Relaxed structures: Zr3Sn on amorphous ZrO2

The learned potential PET-MAD made the oxide and the electrode by melting and quenching. DFT then relaxed the atoms toward forces of 0.1 eV/Å.

A periodic stack of oxide and electrode (O84Sn13Zr79), relaxed in r2SCAN:
176
Lattice="10.5 0 0 0 10.5 0 0 0 25.7427" pbc="T T T"
Zr 3.352 2.615 0.037
O 6.56 5.572 0.073
Zr 0.963 6.269 0.398
Zr 9.353 9.518 0.648
Zr 10.007 2.496 0.818
O 7.969 7.872 0.784
O 0.421 4.427 1.034
O 3.291 0.49 1.081
Zr 6.727 1.25 1.055
O 5.141 2.854 1.164
O 0.214 0.558 1.261
O 0.162 7.965 1.315
O 7.919 2.989 1.41
O 4.962 8.307 1.427
O 7.696 10.048 1.828
Zr 6.705 4.637 1.895
O 4.732 5.7 1.877
O 2.53 2.847 1.96
O 2.036 6.195 2.229
Zr 6.866 8.18 2.437
Zr 1.866 0.271 2.548
O 2.56 8.856 2.55
O 7.525 6.216 2.792
O 5.869 1.139 2.939
O 10.339 2.705 2.889
Zr 1.219 4.294 3.042
Zr 3.833 7.25 2.955
Zr 4.255 2.665 3.213
Zr 0.887 7.726 3.406
O 10.35 5.923 3.477
O 5.797 4.032 3.631
O 0.372 9.719 3.611
O 2.963 1.139 4.023
O 5.46 7.638 3.985
O 8.546 0.863 4.062
O 3.018 4.187 4.107
O 7.958 8.357 4.23
O 8.312 4.35 4.586
Zr 8.716 6.343 4.681
O 2.543 7.291 4.668
Zr 9.43 2.616 4.804
Zr 6.673 0.865 4.871
O 0.615 3.855 5.06
O 5.059 2.224 5.205
Zr 9.484 9.775 5.185
O 10.335 7.78 5.275
O 5.158 9.971 5.362
Zr 6.352 4.036 5.618
O 10.316 1.091 5.933
O 7.552 2.409 5.879
O 6.895 6.109 5.946
Zr 6.237 8.224 5.912
Zr 3.723 0.792 6.022
Zr 2.305 4.364 6.091
O 7.612 9.982 6.178
O 2.247 9.916 6.34
O 4.431 4.561 6.422
O 2.496 2.367 6.68
O 4.526 7.425 6.721
Zr 2.598 7.946 6.687
O 1.503 6.095 7.038
Zr 10.227 7.341 7.452
Zr 0.946 0.649 7.601
Zr 4.666 5.676 8.122
Zr 7.651 6.241 8.053
Zr 8.348 9.36 8.116
Sn 5.819 0.93 8.549
Zr 3.236 2.797 8.615
Sn 9.389 3.953 8.698
Zr 1.561 5.388 9.202
Zr 6.525 3.655 9.833
Sn 3.389 7.736 9.794
Zr 0.632 9.267 9.889
Zr 3.235 0.155 9.969
Zr 6.141 8.771 9.973
Zr 8.505 0.857 10.125
Zr 0.65 2.413 10.474
Zr 9.059 7.528 10.64
Zr 5.85 6.131 11.051
Zr 3.621 3.997 11.164
Zr 5.52 1.209 11.542
Zr 8.857 4.674 11.876
Zr 1.57 7.03 11.921
Sn 7.603 9.642 12.461
Zr 2.589 1.543 12.59
Zr 4.19 8.946 12.592
Zr 8.939 1.802 13
Zr 0.467 9.629 13.134
Zr 6.278 3.741 13.155
Zr 1.146 4.309 13.234
Sn 3.979 5.76 13.526
Zr 6.872 6.93 13.57
Sn 9.83 6.809 13.77
Zr 5.971 0.925 14.481
Zr 2.062 7.522 14.905
Sn 0.645 1.923 14.955
Zr 3.614 2.993 15.129
Zr 8.985 4.162 15.081
Sn 3.004 10.44 15.058
Zr 8.237 9.093 15.289
Sn 5.186 8.501 15.661
Sn 8.297 1.4 16.24
Sn 7.228 6.337 16.505
Sn 0.313 9.74 16.498
Zr 6.254 3.471 16.594
Sn 1.336 4.567 16.566
Zr 10.048 6.962 16.836
Zr 4.139 5.866 16.851
Zr 4.893 0.605 17.33
Zr 2.938 8.665 17.62
Zr 1.976 1.455 17.735
O 6.524 3.359 18.646
O 4.495 5.279 18.924
O 0.026 7.466 18.94
O 5.242 0.734 19.355
O 8.305 5.46 19.409
Zr 6.514 6.53 19.412
O 3.049 2.349 19.498
O 1.258 0.615 19.592
O 6.86 8.475 19.564
O 7.94 1.403 19.839
Zr 4.859 3.363 19.826
O 2.609 8.715 19.825
Zr 0.395 9.301 19.859
O 1.666 5.215 20.016
Zr 10.203 5.746 20.002
Zr 8.093 3.324 20.093
O 10.184 3.58 20.122
Zr 3.251 6.534 20.07
Zr 3.378 0.23 20.261
Zr 6.89 10.321 20.404
O 9.019 9.573 20.545
Zr 1.638 3.207 20.771
O 5.082 7.044 20.825
O 6.37 4.635 20.868
O 3.517 4.241 21.311
O 5.536 2.334 21.58
O 5.1 10.012 21.674
O 2.452 1.317 21.862
O 9.908 6.198 21.855
O 0.616 8.845 21.963
O 8.329 3.297 22.172
O 2.926 6.839 22.206
O 7.477 0.281 22.525
Zr 5.2 7.945 22.645
Zr 9.035 9.333 22.557
O 1.178 3.769 22.683
O 7.311 8.068 22.73
Zr 6.204 4.176 22.848
O 10.064 0.656 23.049
Zr 5.184 1.198 23.233
Zr 2.938 4.863 23.216
Zr 9.82 4.949 23.466
O 7.727 5.389 23.462
O 4.929 5.75 23.452
Zr 1.834 8.037 23.456
O 3.667 8.999 23.492
Zr 8.484 1.839 23.61
Zr 1.509 0.967 23.677
O 4.215 3.193 23.744
O 1.236 6.07 24.012
O 6.588 2.446 24.098
O 3.515 0.924 24.392
O 9.214 8.741 24.499
O 9.527 3.26 24.619
O 1.487 9.711 24.601
Zr 7.702 7.08 24.687
O 5.619 7.848 24.71
O 9.553 6.123 25.092
O 1.389 2.248 25.209
O 5.699 0.184 25.323
O 3.12 4.773 25.384
O 2.857 7.506 25.485
O 8.595 0.963 25.583
Zr 3.958 9.519 25.591
Zr 4.607 6.257 25.681

A periodic stack of oxide and electrode (O84Sn13Zr79), relaxed in r2SCAN:
176
Lattice="10.5 0 0 0 10.5 0 0 0 26.1803" pbc="T T T"
O 5.527 6.874 0.14
O 5.561 9.744 0.198
Zr 6.905 0.944 0.309
Zr 1.947 3.097 0.33
Zr 6.905 5.455 0.43
O 2.787 1.206 0.685
Zr 9.252 3.14 0.654
O 0.544 4.517 0.993
Zr 9.028 8.748 1.219
O 7.478 2.744 1.495
O 3.057 6.574 1.482
O 0.152 2.012 1.563
O 0.087 7.046 1.627
O 8.627 4.952 1.772
Zr 1.873 8.364 1.826
O 8.259 0.174 2.018
O 5.534 1.069 2.012
O 3.249 3.399 2.137
O 5.861 4.976 2.181
O 0.23 9.581 2.163
O 7.804 7.716 2.425
O 3.269 9.759 2.534
Zr 3.629 1.401 2.638
Zr 3.88 5.261 2.927
Zr 0.049 5.468 3.02
Zr 10.279 0.786 3.115
Zr 7.418 4.056 3.305
Zr 6.934 0.664 3.641
O 1.713 1.408 3.702
O 2.168 7.864 3.75
O 5.805 9.452 3.761
O 8.693 1.929 3.938
O 1.837 5.157 3.881
O 4.833 6.987 3.94
O 6.157 2.656 3.964
Zr 6.975 7.836 4.181
O 9.363 4.34 4.289
Zr 3.952 8.87 4.322
O 10.123 6.895 4.407
O 8.263 9.685 4.413
O 4.004 0.859 4.64
O 7.077 5.647 4.695
O 4.216 4.378 4.787
O 0.067 0.454 5.278
Zr 1.31 7.437 5.57
Zr 2.13 0.977 5.7
Zr 9.44 2.331 5.821
Zr 5.186 2.447 5.766
O 6.511 0.951 5.883
Zr 8.888 5.789 5.925
O 2.625 9.361 5.873
Zr 2.368 4.476 5.992
O 8.074 7.724 5.979
O 0.83 2.884 6.235
Zr 5.126 5.845 6.171
O 3.067 6.598 6.162
O 5.369 8.053 6.265
Zr 9.083 9.606 6.271
O 3.252 2.576 6.491
O 0.467 5.674 6.567
O 0.145 8.453 6.85
O 8.734 3.895 6.916
O 5.9 3.985 6.946
O 8.797 0.987 7.132
Zr 3.816 8.35 7.758
Zr 6.939 7.896 7.869
Zr 6.891 0.549 7.986
Zr 0.205 4.063 8.178
Zr 4.132 3.586 8.393
Zr 7.383 4.562 8.455
Zr 10.322 7.204 8.572
Sn 3.722 0.561 9.029
Zr 2.42 5.829 9.542
Zr 5.136 6.308 9.866
Sn 8.824 9.558 9.883
Sn 9.012 2.49 10.193
Zr 2.006 8.969 10.262
Zr 5.897 2.106 10.356
Zr 1.725 2.406 10.478
Sn 7.992 6.741 10.526
Zr 5.747 9.232 10.479
Zr 10.478 5.084 10.95
Zr 3.784 4.092 11.757
Zr 7.122 4.251 11.983
Zr 10.434 8.019 11.963
Zr 3.715 0.094 12.214
Zr 7.914 0.634 12.413
Zr 3.536 7.331 12.362
Sn 0.626 0.315 12.464
Zr 10.057 3.043 13.14
Zr 6.382 7.168 13.082
Sn 5.506 2.277 13.381
Zr 1.628 5.512 13.615
Zr 9.085 5.745 13.623
Zr 2.501 2.003 14.083
Zr 8.63 8.564 14.281
Zr 5.822 10.197 14.635
Zr 4.511 4.76 14.727
Zr 1.87 8.97 14.651
Zr 9.695 0.712 15.1
Zr 7.803 3.141 15.242
Zr 4.605 7.655 15.442
Zr 1.067 3.54 15.813
Sn 7.001 5.936 16.075
Sn 2.293 6.384 16.53
Sn 4.361 2.347 16.574
Sn 10.267 8.75 16.776
Sn 1.691 0.767 16.871
Zr 9.907 5.654 17.008
Zr 7.227 8.683 17.094
Sn 6.918 0.997 17.312
Zr 4.167 9.774 17.406
Sn 9.518 2.62 17.777
Zr 6.614 3.77 18.162
O 0.021 5.66 18.962
O 7.579 8.397 19.092
O 3.941 9.439 19.439
O 2.685 4.276 19.635
Zr 2.053 6.146 19.552
Zr 9.564 8.278 19.657
O 5.43 3.263 19.915
O 7.837 4.233 19.895
O 1.181 8.114 19.974
Zr 5.919 9.136 20.102
Zr 9.828 4.532 20.579
O 9.274 9.934 20.655
Zr 3.588 3.033 20.811
O 9.099 6.651 20.797
O 3.513 7 20.884
Zr 2.596 9.021 21.079
O 6.5 0.233 21.177
O 2.659 1.301 21.161
O 1.009 5.54 21.326
O 6.532 7.577 21.375
Zr 6.752 3.566 21.47
O 4.493 9.23 21.95
O 0.122 3.072 22.031
Zr 8.37 0.052 22.295
O 5.582 4.947 22.297
O 5.103 2.424 22.42
O 8.509 4.611 22.43
O 1.303 9.942 22.428
Zr 4.923 7.156 22.543
O 7.791 2.106 22.555
Zr 8.281 6.703 22.599
O 2.808 3.701 22.66
Zr 1.45 1.509 22.839
Zr 5.209 0.45 22.944
O 2.072 7.619 22.943
O 9.014 8.628 23.013
Zr 1.804 5.578 23.146
O 9.975 0.902 23.306
O 6.791 9.942 23.636
Zr 9.301 2.957 23.686
O 10.232 6.477 23.675
Zr 0.395 8.546 23.728
O 6.673 6.907 23.794
O 3.195 0.647 23.876
O 3.863 5.84 23.869
Zr 4.707 3.815 24.017
O 4.579 8.383 24.371
O 0.813 2.724 24.769
O 5.392 1.385 24.987
O 6.24 4.293 25.178
O 1.694 6.062 25.23
Zr 6.618 8.416 25.186
O 9.13 4.506 25.254
O 8.44 1.952 25.4
O 3.416 3.85 25.523
Zr 3.588 6.959 25.64
O 0.008 8.382 25.675
Zr 3.817 10.456 25.682
Zr 10.264 6.159 25.872
O 8.034 9.714 25.93
O 8.221 7.057 26.055
O 2.693 8.759 26.136

A periodic stack of oxide and electrode (O84Sn13Zr79), relaxed in r2SCAN:
176
Lattice="10.5 0 0 0 10.5 0 0 0 25.3737" pbc="T T T"
O 2.635 2.123 0.069
Zr 4.068 4.128 0.346
O 1.085 7.96 0.293
Zr 7.261 2.075 0.381
Zr 6.927 9.174 0.433
O 9.137 3.029 0.52
O 2.501 5.353 0.592
O 5.588 5.415 0.656
O 0.558 0.527 0.778
O 8.197 0.355 1.043
Zr 9.463 7.324 1.072
O 8.075 5.615 1.159
O 5.702 0.375 1.263
O 3.162 10.144 1.375
O 0.026 5.616 1.547
O 0.935 3.186 1.735
O 5.386 8.24 1.664
O 7.795 8.042 1.974
Zr 1.738 8.825 2.089
Zr 2.254 1.625 2.172
O 6.934 3.076 2.151
O 3.737 3.414 2.325
Zr 6.423 6.485 2.307
Zr 9.115 4.116 2.39
O 10.247 8.719 2.359
Zr 9.619 0.259 2.532
Zr 1.701 4.965 2.595
O 2.101 7.005 2.846
Zr 4.918 9.764 2.978
O 1.198 0.114 3.228
O 9.405 2.158 3.327
Zr 5.433 2.452 3.431
O 3.828 1.052 3.526
O 8.039 5.516 3.604
O 6.319 0.672 3.784
O 10.454 4.54 3.929
O 5.403 6.174 3.921
O 3.132 9.033 3.966
O 1.783 2.422 4.24
O 9.007 10.036 4.33
O 2.531 5.18 4.458
O 5.894 8.766 4.452
Zr 2.372 7.247 4.939
Zr 2.305 0.297 5.118
O 0.302 7.16 5.085
Zr 10.343 2.606 5.199
O 5.23 3.387 5.181
Zr 9.095 5.911 5.307
Zr 7.266 10.058 5.328
O 8.16 7.775 5.504
Zr 2.97 3.572 5.577
Zr 5.905 7.052 5.689
O 0.411 0.667 5.772
O 8.822 3.807 5.859
Zr 10.12 9.027 5.986
O 7.153 1.474 6.159
O 3.881 6.673 6.184
O 1.832 8.976 6.239
O 3.342 1.571 6.299
O 1.059 3.6 6.486
O 7.186 5.627 6.522
Zr 6.921 3.466 6.632
O 8.602 9.952 7.081
O 3.212 4.251 7.479
Sn 5.053 9.113 7.792
Zr 4.064 2.313 8.134
Zr 7.107 0.771 8.181
Zr 3.973 6.041 8.273
Sn 10.268 6.798 8.428
Zr 2.049 8.97 8.457
Zr 1.256 4.134 8.56
Zr 7.134 6.141 8.663
Zr 9.736 10.04 8.897
Sn 9.185 2.516 9.205
Sn 1.731 1.286 9.642
Sn 7.005 8.756 9.898
Zr 6.415 3.198 10.056
Zr 4.733 0.488 10.168
Zr 2.073 6.646 10.56
Zr 9.094 4.985 10.739
Sn 5.04 5.697 10.942
Zr 3.187 3.468 11.277
Zr 9.656 7.744 11.312
Zr 7.968 0.469 11.388
Zr 0.43 10.022 11.749
Zr 4.452 8.626 11.941
Zr 10.435 2.579 12.264
Zr 7.208 7 12.275
Zr 2.682 0.683 12.516
Zr 5.337 1.604 12.822
Zr 1.119 5.255 12.865
Zr 6.4 4.199 13.628
Zr 3.784 5.913 13.642
Zr 1.763 8.199 13.704
Sn 6.563 9.579 13.684
Zr 9.067 5.489 14.056
Zr 8.258 1.632 14.325
Zr 9.278 8.779 14.361
Zr 2.974 2.98 14.499
Zr 0.832 0.678 14.763
Zr 6.47 6.852 15.146
Zr 3.925 10.318 15.148
Sn 0.053 3.377 15.418
Sn 5.641 2.181 15.823
Zr 1.191 5.978 16.169
Sn 3.813 7.618 16.302
Sn 1.111 8.899 16.53
Zr 6.708 9.746 16.549
Zr 4.571 4.842 16.649
Sn 8.831 6.977 16.813
Sn 9.22 0.57 16.881
Zr 7.621 4.134 17.014
Zr 3.109 2.053 17.725
O 1.309 5.834 18.199
Zr 6.091 6.99 18.217
O 2.796 0.022 18.343
O 3.526 4.009 18.44
O 6.546 9.255 18.66
O 4.783 1.639 18.917
O 1.305 2.015 18.866
O 7.352 3.633 18.996
Zr 4.54 9.829 18.954
Zr 0.85 10.417 19.085
Zr 3.107 6.003 19.218
Zr 8.345 10.008 19.422
Zr 5.347 3.489 19.535
O 9.701 4.709 19.492
Zr 10.459 6.736 19.478
O 9.949 8.809 19.615
O 4.564 7.689 19.667
O 6.739 6.124 19.985
Zr 0.305 3.131 20.241
O 9.839 0.975 20.344
O 1.795 7.353 20.327
O 1.641 4.669 20.533
Zr 8.076 4.751 20.791
O 4.202 5.308 20.938
O 1.83 9.982 20.895
O 4.515 10.423 20.937
O 7.286 0.385 20.996
O 9.319 6.559 21.269
O 3.989 2.775 21.438
O 6.503 3.456 21.363
Zr 5.54 6.813 21.512
O 9.24 3.203 21.647
Zr 2.872 0.954 21.847
O 6.978 8.368 21.845
O 1.502 2.437 21.873
Zr 2.271 8.243 22.079
Zr 8.802 1.208 22.151
Zr 2.665 4.257 22.19
O 4.306 8.197 22.368
Zr 5.877 9.996 22.37
O 7.129 5.811 22.563
O 9.289 9.719 22.655
Zr 8.753 7.711 22.867
Zr 5.583 2.798 22.996
O 2.401 6.258 22.969
O 4.416 1.062 23.192
O 0.515 7.957 23.172
O 7.062 1.149 23.442
O 2.212 10.109 23.483
O 4.255 4.239 23.668
O 10.174 1.298 23.791
O 1.129 4.147 23.93
O 7.123 3.585 24.227
Zr 0.235 9.835 24.282
O 9.443 6.219 24.36
O 5.497 9.639 24.397
Zr 1.108 6.165 24.474
O 7.079 7.524 24.524
Zr 7.326 5.517 24.638
Zr 0.519 2.593 25.1
O 9.084 8.837 25.059
Zr 4.179 0.53 25.191
O 5.223 2.372 25.263

A periodic stack of oxide and electrode (O84Sn13Zr79), relaxed in r2SCAN:
176
Lattice="10.5 0 0 0 10.5 0 0 0 24.9676" pbc="T T T"
Zr 7.39 8.728 0.011
O 6.198 3.974 0.112
Zr 8.022 5.296 0.2
O 2.596 5.951 0.166
O 8.243 0.133 0.344
Zr 6.984 1.847 0.316
O 8.733 3.169 0.301
Zr 4.746 5.37 0.465
Zr 4.223 10.188 0.613
O 8.637 7.279 1.045
O 0.069 1.444 1.077
O 10.483 9.19 1.424
O 2.799 1.045 1.469
O 5.312 1.351 1.454
O 0.494 3.969 1.511
O 3.671 3.994 1.503
O 6.04 9.211 1.596
O 0.614 6.712 1.837
O 3.255 9.043 2.055
O 7.994 4.785 2.166
Zr 1.987 5.17 2.171
O 5.291 6.316 2.174
O 7.679 1.82 2.38
Zr 9.467 2.773 2.449
Zr 1.297 0.006 2.465
Zr 3.799 2.321 2.824
Zr 9.612 7.729 2.966
Zr 6.762 0.053 3.131
Zr 4.35 7.84 3.329
O 8.445 9.455 3.385
O 10.477 1.183 3.571
O 2.317 3.61 3.635
Zr 6.603 5.378 3.582
O 2.88 6.264 3.682
O 5.185 1.28 4.016
O 5.043 3.874 3.974
O 0.529 9.086 3.978
O 2.546 0.901 4.062
O 9.945 3.58 4.208
O 8.024 6.793 4.153
O 5.644 9.213 4.248
O 0.057 6.563 4.457
O 3.188 8.694 4.788
O 5.446 6.591 4.85
O 7.472 4.218 5.017
Zr 9.563 10.326 5.045
O 7.564 0.929 5.122
Zr 1.166 2.409 5.157
Zr 6.144 2.671 5.389
Zr 3.325 4.697 5.358
Zr 9.388 5.171 5.411
Zr 1.514 7.686 5.431
Zr 4.049 10.447 5.369
O 1.178 4.408 5.868
Zr 6.758 7.726 5.976
O 10.353 1.21 6.243
O 8.331 9.18 6.302
O 2.863 6.39 6.428
O 5.254 1.21 6.586
O 4.81 3.825 6.65
O 8.26 6.516 6.837
O 5.515 9.227 6.752
Zr 7.084 0.236 7.256
Zr 3.444 2.098 7.619
Zr 9.687 7.997 7.591
Sn 2.132 9.726 7.739
Zr 0.573 4.532 7.885
Sn 8.267 3.256 8.083
Zr 0.264 1.619 8.359
Zr 2.427 6.663 8.416
Zr 4.938 8.528 8.641
Zr 5.285 4.008 8.703
Zr 7.548 6.097 8.896
Sn 5.532 0.869 9.618
Zr 7.726 8.848 9.925
Zr 0.341 9.669 10.036
Zr 2.44 3.831 10.13
Zr 8.182 1.315 10.604
Zr 2.918 0.776 10.696
Zr 9.74 4.241 10.738
Zr 10.411 6.971 10.866
Zr 4.775 6.156 10.953
Sn 2.745 8.251 10.984
Sn 6.857 4.157 11.277
Sn 0.396 1.741 11.547
Zr 5.32 9.307 11.793
Sn 9.179 9.356 12.365
Zr 5.575 1.746 12.456
Zr 7.517 6.788 12.489
Sn 2.188 5.452 12.674
Zr 1.656 9.886 13.206
Zr 8.437 2.826 13.318
Zr 4.866 4.361 13.719
Zr 1.634 2.575 14.036
Zr 4.498 7.4 13.962
Zr 10.036 5.26 14.105
Zr 6.937 9.906 14.155
Zr 4.074 0.204 14.575
Zr 10.212 8.12 14.837
Sn 9.721 0.684 14.921
Sn 7.526 4.37 15.604
Zr 2.03 5.352 15.624
Sn 7.42 7.365 15.6
Sn 2.49 8.368 15.949
Sn 3.738 2.831 16.151
Zr 6.63 1.624 16.29
Zr 10.086 3.151 16.626
Zr 5.022 5.564 16.718
Zr 1.571 0.545 16.822
Zr 5.387 9.057 16.827
Zr 9.679 6.093 17.345
Zr 8.833 9.601 17.255
O 0.122 10.152 18.113
O 4.913 7.096 18.172
O 6.332 2.217 18.334
O 0.575 2.327 18.27
O 5.617 4.689 18.665
O 2.453 0.542 18.791
Zr 7.73 3.906 18.819
O 8.099 5.893 18.776
Zr 6.917 7.517 18.889
O 0.386 6.219 19.007
O 5.453 9.443 19.02
O 2.858 4.619 19.094
Zr 4.539 3.038 19.215
Zr 6.864 0.423 19.305
Zr 0.858 4.103 19.391
O 8.064 9.086 19.573
Zr 0.608 0.679 19.819
O 2.659 7.969 19.798
Zr 3.637 9.822 19.814
Zr 4.106 6.151 19.878
O 9.048 1.2 19.958
O 4.775 1.192 20.291
O 9.305 3.983 20.384
Zr 0.792 7.369 20.553
O 1.393 2.432 20.802
O 6.896 3.133 20.775
O 5.914 6.8 20.76
O 0.092 9.282 20.764
O 4.447 4.303 20.959
O 7.149 0.233 21.396
O 1.022 5.384 21.417
O 9.325 7.14 21.417
O 2.27 10.498 21.399
Zr 8.537 2.092 21.686
Zr 8.7 9.203 21.66
O 4.614 9.274 21.741
O 3.504 6.918 21.833
Zr 9.4 5.22 22.069
Zr 5.861 3.867 22.428
Zr 5.432 0.575 22.486
Zr 2.439 1.891 22.482
O 9.383 0.402 22.638
Zr 5.466 7.333 22.711
O 4.455 2.383 22.755
O 9.738 3.265 22.822
O 7.53 5.086 22.881
O 7.069 8.546 22.909
Zr 2.748 8.978 22.892
Zr 2.458 5.618 23.048
O 1.315 7.372 22.993
O 6.977 2.16 23.175
O 4.607 5.363 23.362
O 2.002 3.706 23.496
O 3.495 0.296 23.668
O 0.983 1.416 23.73
O 9.366 8.627 23.925
O 9.945 5.569 24.19
O 4.211 8.294 24.164
O 5.975 0.037 24.349
O 1.45 9.327 24.473
Zr 0.27 3.14 24.586
Zr 10.199 10.499 24.553
O 6.437 6.723 24.696
Zr 0.314 7.531 24.95

A periodic stack of oxide and electrode (O84Sn13Zr79), relaxed in r2SCAN:
176
Lattice="10.5 0 0 0 10.5 0 0 0 26.1241" pbc="T T T"
Zr 1.912 8.345 0.181
Zr 9.627 0.546 0.285
O 0.359 9.452 0.371
O 3.266 4.243 0.486
Zr 7.415 3.1 0.562
Zr 9.809 5.773 0.612
O 3.335 1.404 0.819
O 3.666 6.759 0.981
O 5.778 9.811 0.999
O 0.788 4.146 1.245
O 0.962 6.776 1.159
O 6.315 7.275 1.216
O 0.738 1.551 1.427
O 5.871 4.627 1.644
O 2.958 9.316 1.65
O 8.607 4.464 1.683
O 8.515 9.674 1.748
O 8.572 1.693 1.823
O 6.094 2.055 1.783
Zr 2.374 5.442 1.913
O 9.015 6.966 2.112
Zr 4.672 8.197 2.139
Zr 6.936 0.268 2.49
Zr 2.4 0.68 2.504
Zr 7.274 6.019 2.678
Zr 10.102 2.864 2.832
Zr 5.396 3.359 3.24
O 3.484 4.476 3.317
Zr 9.323 8.595 3.353
O 3.868 1.905 3.521
O 2.844 7.146 3.504
O 5.444 6.904 3.607
O 5.427 9.495 3.612
O 1.366 2.084 3.793
O 0.465 9.84 3.757
O 0.025 4.53 3.851
O 7.005 4.464 4.048
O 6.295 1.519 4.217
O 7.92 9.83 4.248
O 7.909 7.292 4.284
O 2.938 10.154 4.253
O 9.307 1.851 4.505
O 0.116 7.333 4.726
Zr 1.801 8.494 4.854
Zr 2.717 3.249 5.025
Zr 4.004 6.138 5.026
Zr 4.574 0.569 5.058
Zr 6.389 8.284 5.108
O 4.766 4.111 5.346
Zr 0.487 0.949 5.499
O 2.233 5.234 5.558
Zr 0.114 5.455 5.604
Zr 7.763 1.017 5.737
O 3.476 7.949 5.997
O 3.376 1.721 6.124
O 0.927 2.974 6.14
O 5.835 6.547 6.087
O 6.09 10.113 6.128
Zr 6.762 4.58 6.205
O 9.386 0.143 6.545
O 7.043 2.659 6.522
O 8.762 5.161 6.479
O 1.355 9.712 6.566
Zr 2.626 8.617 7.962
Zr 0.955 2.874 8.201
Zr 0.105 10.431 8.315
Sn 1.431 5.942 8.488
Zr 9.146 5.076 8.619
Sn 8.835 2.219 9.3
Sn 6.202 4.696 9.301
Sn 2.886 0.909 9.545
Sn 7.381 9.557 9.511
Zr 9.921 7.943 9.846
Zr 3.825 6.653 9.932
Zr 3.337 3.882 10.224
Zr 6.086 1.725 10.326
Zr 4.7 9.217 10.748
Zr 7.247 6.984 10.906
Zr 1.767 8.916 11.2
Zr 0.75 2.456 11.297
Zr 8.616 4.289 11.432
Zr 0.814 5.651 11.504
Zr 9.309 0.218 11.563
Zr 5.567 4.403 12.263
Zr 3.96 1.368 12.378
Zr 6.653 9.959 12.684
Zr 3.438 6.725 12.921
Zr 9.682 7.978 13.115
Zr 7.626 2.3 13.18
Sn 2.665 3.89 13.312
Sn 1.052 0.28 13.402
Sn 6.325 7.158 13.766
Zr 3.739 9.487 14.143
Zr 8.364 5.174 14.229
Zr 10.419 2.951 14.411
Zr 0.895 5.985 14.736
Zr 8.85 0.27 15.103
Zr 5.519 1.326 15.068
Zr 4.917 4.592 15.279
Zr 2.439 1.667 15.678
Zr 1.071 9.028 15.713
Sn 6.219 9.149 15.963
Sn 3.353 7.05 16.132
Zr 8.824 7.644 16.096
Zr 7.66 2.931 16.33
Sn 9.853 4.868 16.943
Zr 3.622 10.055 17.393
Sn 4.805 2.636 17.535
Zr 2.236 4.194 17.479
Zr 10.217 1.904 17.622
Zr 7.319 0.467 17.982
Zr 1.15 7.141 18.225
Sn 9.883 9.45 18.204
O 3.114 0.085 19.331
O 2.924 7.535 19.463
O 2.058 3.855 19.68
O 10.45 2.295 19.841
O 6.993 1.005 19.906
Zr 0.06 4.545 19.965
O 4.881 5.037 19.981
Zr 1.967 1.605 20.136
O 8.507 4.181 20.14
Zr 3.096 5.652 20.262
O 0.583 6.511 20.274
O 7.174 6.961 20.281
O 5.283 9.636 20.363
Zr 8.474 2.169 20.558
Zr 6.722 5.098 20.664
Zr 3.293 9.053 20.759
O 3.688 2.241 21.065
O 1.394 10.12 21.13
Zr 5.418 1.068 21.31
Zr 0.123 8.342 21.31
Zr 6.6 8.449 21.429
O 8.719 9.052 21.368
O 6.602 2.942 21.498
O 4.706 7.693 21.94
O 0.19 4.314 22.081
O 2.789 5.035 22.206
O 2.062 7.758 22.228
O 1.486 1.973 22.323
O 9.151 1.482 22.448
O 6.73 10.448 22.388
O 3.607 10.113 22.529
O 6.658 5.467 22.621
O 9.943 6.851 22.698
Zr 3.2 3.11 22.943
O 5.019 1.904 23.205
Zr 8.579 10.089 23.162
Zr 1.669 0.151 23.307
Zr 1.203 5.869 23.283
O 0.029 9.478 23.254
O 8.416 3.939 23.398
O 7.445 8.089 23.472
Zr 10.164 2.976 23.628
Zr 6.409 3.471 23.58
Zr 3.868 8.158 23.722
Zr 8.374 6.101 23.769
O 4.566 4.273 24.182
O 1.598 3.816 24.301
O 2.999 1.704 24.51
O 5.312 9.569 24.587
O 2.363 6.933 24.697
O 0.516 1.278 24.819
O 10.161 5.327 24.756
O 2.689 9.55 24.842
O 5.255 7.101 24.891
O 8.206 10.091 25.196
Zr 4.704 0.828 25.252
O 6.308 2.062 25.277
O 6.873 4.68 25.351
O 9.061 2.531 25.586
O 8.385 6.968 25.628
Zr 6.84 8.46 25.609
Zr 4.938 5.371 25.896
Zr 1.91 2.677 26.071
